Relaxed structures: Im-3m Ta(111) on Fm-3m Rh(111)

1 cell of Ta(111) on 3 of Rh(111), with [1-10] along [1-21]; the film is strained by −0.2% and −0.2% in the plane and +0.3% along its normal. The learned potential PET-MAD placed the film on the substrate, for up to three pairs of terminations. DFT then relaxed up to 6 Å on each side of the interface, with the rest of the substrate held and the rest of the film rigid, and the same atoms of each slab alone.

The strained slab of Im-3m Ta(111) alone (Ta13), relaxed in r2SCAN+rVV10:
13
Lattice="0 4.6473 0 -4.0247 -2.3237 0 0 0 24" pbc="T T F"
Ta -2.532 2.19 6.604
Ta -1.188 -0.13 7.327
Ta -3.872 -0.132 8.101
Ta -2.521 2.207 9.207
Ta -1.178 -0.114 10.102
Ta -3.852 -0.099 11.035
Ta -2.496 2.25 11.997
Ta -1.153 -0.074 12.952
Ta -3.835 -0.075 13.917
Ta -2.491 2.25 14.819
Ta -1.147 -0.077 15.931
Ta -3.831 -0.08 16.677
Ta -2.49 2.248 17.423
